Relaxed crystal structures

Ba5Au(PO4)3 (P63/m), relaxed in r2SCAN:
{"group": "P6_3/m", "cell": {"a": 10.371, "c": 7.668}, "sites": [["Ba", "4f", "1/3", "2/3", 0.0018], ["Ba", "6h", 0.2523, 0.9845, 0.25], ["P", "6h", 0.4085, 0.3697, 0.25], ["O", "6h", 0.3462, 0.4775, 0.25], ["O", "6h", 0.5813, 0.4596, 0.25], ["O", "12i", 0.3585, 0.2699, 0.0861], ["Au", "2b", 0, 0, 0]]}

Ra3(PO4)2 (R-3m), relaxed in r2SCAN:
{"group": "R-3m", "cell": {"a": 5.743, "c": 21.664}, "sites": [["Ra", "3a", 0, 0, 0], ["Ra", "6c", 0, 0, 0.21], ["P", "6c", 0, 0, 0.4077], ["O", "6c", 0, 0, 0.3367], ["O", "18h", 0.1467, 0.2934, 0.5679]]}
